Relaxed point defects in CaLiAs (Pnma)

Each is one defect in a periodic cell, named by the atoms that it adds and removes. Nearby atoms may have rearranged, and its site needn't be the most stable one. Unless it was free, the lattice is the bulk crystal's, which may come from another functional.

One interstitial H atom (As16Ca16HLi16, charge +1), loosely relaxed in r2SCAN+rVV10:
49
Lattice="-7.1995 0 7.8473 -7.1995 0 -7.8473 -7.1995 -8.5927 0" pbc="T T T"
Li -13.346 -7.512 -7.339
Ca -10.88 -5.314 -6.317
Ca -7.334 -1.173 -5.521
H -14.004 -7.517 -4.738
As -12.424 -7.516 -4.695
As -12.467 -3.221 -4.724
Li -9.745 -3.223 -4.464
Li -11.863 -1.067 -3.381
Li -11.879 -5.326 -3.349
Li -4.676 -1.106 -3.349
As -9.167 -5.389 -3.146
As -9.12 -1.074 -3.13
Ca -14.313 -3.221 -2.364
Ca -7.112 -3.228 -2.364
Ca -14.341 -7.522 -2.269
Ca -17.92 -7.515 -1.565
Ca -10.708 -3.218 -1.558
Ca -10.697 -7.514 -1.524
As -12.743 -5.376 -0.798
As -5.542 -5.364 -0.795
As -12.742 -1.076 -0.794
As -5.543 -1.062 -0.797
Li -8.274 -5.383 -0.558
Li -15.481 -5.362 -0.54
Li -8.283 -1.092 -0.54
Li -13.321 -3.232 0.522
Li -6.122 -3.2 0.523
Li -13.317 -7.511 0.573
As -16.103 -7.519 0.807
As -8.838 -7.519 0.814
As -16.071 -3.221 0.787
As -8.872 -3.225 0.784
Ca -10.88 -1.134 1.53
Ca -10.898 -5.383 1.556
Ca -3.698 -1.065 1.557
Ca -7.334 -5.265 2.328
Ca -14.485 -5.352 2.355
Ca -7.284 -1.086 2.354
As -12.469 -7.517 3.128
As -12.467 -3.219 3.121
Li -16.674 -7.525 3.362
Li -9.702 -7.523 3.378
Li -9.746 -3.231 3.384
Li -11.863 -5.364 4.466
As -9.12 -5.372 4.719
As -9.167 -1.058 4.702
Ca -14.281 -7.521 5.486
Ca -10.708 -3.22 6.291
Li -8.275 -1.071 7.29

One interstitial H atom (As16Ca16HLi16, atomic moments summing to 0.5 μB), loosely relaxed in r2SCAN+rVV10:
49
Lattice="-7.1995 0 7.8473 -7.1995 0 -7.8473 -7.1995 -8.5927 0" pbc="T T T"
Li -13.331 -7.525 -7.306
Ca -10.885 -5.386 -6.282
Ca -7.301 -1.091 -5.476
As -12.47 -7.534 -4.734
As -12.48 -3.222 -4.728
Li -9.725 -3.231 -4.459
Li -11.88 -5.373 -3.384
Li -11.875 -1.062 -3.385
Li -4.662 -1.062 -3.383
As -9.145 -5.374 -3.124
As -9.146 -1.075 -3.123
Ca -14.311 -7.532 -2.379
Ca -14.312 -3.224 -2.352
Ca -7.118 -3.227 -2.332
Ca -17.903 -7.515 -1.556
Ca -10.707 -7.515 -1.556
Ca -10.728 -3.22 -1.566
As -12.761 -5.41 -0.843
As -5.539 -5.369 -0.784
As -5.54 -1.076 -0.783
As -12.76 -1.034 -0.841
Li -15.463 -5.386 -0.544
Li -8.265 -5.4 -0.547
Li -8.266 -1.062 -0.549
Li -13.334 -7.505 0.544
Li -13.139 -3.22 0.537
H -11.159 -3.222 0.615
Li -6.02 -3.217 0.566
As -16.074 -7.531 0.803
As -8.876 -7.511 0.806
As -16.054 -3.224 0.799
As -8.772 -3.225 0.791
Ca -10.916 -5.323 1.526
Ca -10.915 -1.132 1.528
Ca -3.683 -1.067 1.565
Ca -7.288 -5.4 2.376
Ca -14.502 -5.35 2.37
Ca -7.286 -1.043 2.374
As -12.469 -7.502 3.116
As -12.475 -3.22 3.2
Li -16.948 -7.55 3.372
Li -9.75 -7.501 3.37
Li -9.711 -3.229 3.411
Li -11.861 -5.369 4.468
As -9.134 -5.372 4.728
As -9.137 -1.075 4.726
Ca -14.31 -7.513 5.464
Ca -10.7 -3.22 6.288
Li -8.264 -1.068 7.304

One interstitial H atom (As32Ca32HLi32, charge -1), relaxed in r2SCAN+rVV10:
97
Lattice="7.1995 -8.5927 7.8473 -7.1995 -8.5927 7.8473 7.1995 -8.5927 -7.8473" pbc="T T T"
Ca 7.109 -9.664 -5.467
As 9.141 -11.815 -4.713
Li 4.68 -7.522 -4.457
Li 4.659 -11.815 -4.422
As 5.274 -9.667 -3.11
Ca 7.303 -11.815 -2.331
Ca 3.687 -11.815 -1.451
Ca 3.698 -7.531 -1.547
As 1.604 -14.027 -0.882
As 1.604 -9.603 -0.882
As 8.907 -13.973 -0.811
As 1.676 -5.364 -0.791
Li 6.18 -13.973 -0.535
Li 6.18 -9.658 -0.535
Li 1.073 -16.105 0.533
Li 8.282 -16.099 0.545
Li 1.235 -11.815 0.49
H 2.991 -11.815 0.547
Li 1.073 -7.525 0.533
Li 8.361 -11.815 0.559
Li 1.081 -3.222 0.555
As 5.539 -16.091 0.798
As 12.743 -16.115 0.809
As 5.764 -11.815 0.809
As 5.54 -7.541 0.798
Ca 3.476 -13.767 1.455
Ca 3.477 -9.863 1.455
Ca 10.713 -18.261 1.564
Ca 3.514 -18.245 1.565
Ca 10.728 -13.966 1.56
Ca 3.514 -5.386 1.566
Ca 7.11 -18.244 2.358
Ca 7.126 -13.95 2.373
Ca -0.081 -13.942 2.369
Ca -0.082 -9.689 2.369
Ca 7.125 -9.68 2.373
Ca -0.09 -5.373 2.38
As 9.135 -20.407 3.111
As 1.938 -16.092 3.112
As 9.154 -16.103 3.117
As 1.939 -7.538 3.111
As 9.181 -11.815 3.158
Li 4.639 -16.049 3.34
As 1.92 -11.815 3.252
Li 4.64 -7.582 3.34
Li 4.675 -20.408 3.366
Li -2.514 -11.816 3.388
Li 4.716 -11.816 3.419
Li -2.52 -7.516 3.39
Li 9.737 -18.269 4.471
Li 2.542 -18.244 4.46
Li 2.549 -13.969 4.458
Li 9.754 -13.967 4.473
Li 2.55 -9.661 4.458
Li 2.542 -5.386 4.46
As 5.258 -18.246 4.691
As -1.927 -13.967 4.727
As 5.284 -13.954 4.744
As -1.927 -9.664 4.727
As 5.284 -9.677 4.744
As -1.925 -5.372 4.737
Ca 7.295 -20.408 5.467
Ca 0.111 -16.108 5.48
Ca 7.297 -16.094 5.454
Ca 0.086 -11.815 5.531
Ca 7.314 -11.815 5.495
Ca 0.111 -7.523 5.479
Ca 3.714 -20.408 6.27
Ca 3.718 -16.104 6.289
Ca -3.497 -11.815 6.288
Ca 3.689 -11.815 6.289
Ca -3.502 -7.507 6.3
Ca 3.718 -7.526 6.288
As 1.707 -18.249 7.036
As 1.668 -13.971 7.069
As -5.523 -9.673 7.056
As 1.668 -9.659 7.068
Li 6.143 -22.568 7.291
Li 6.144 -18.248 7.291
Li -1.068 -13.983 7.311
Li 6.148 -13.961 7.317
Li 6.148 -9.67 7.317
Li -1.068 -9.648 7.311
Li 1.083 -16.123 8.392
Li 1.078 -11.815 8.406
As 5.555 -20.408 8.637
As -1.654 -11.816 8.638
As 5.543 -16.109 8.657
As 5.543 -11.816 8.66
Ca 3.529 -18.257 9.407
Ca 3.514 -13.962 9.411
Ca -0.089 -13.979 10.205
As 1.954 -16.119 10.965
Li 2.555 -18.256 12.32
Li 2.537 -13.954 12.319
As -1.942 -13.978 12.537
Ca 0.097 -16.129 13.301
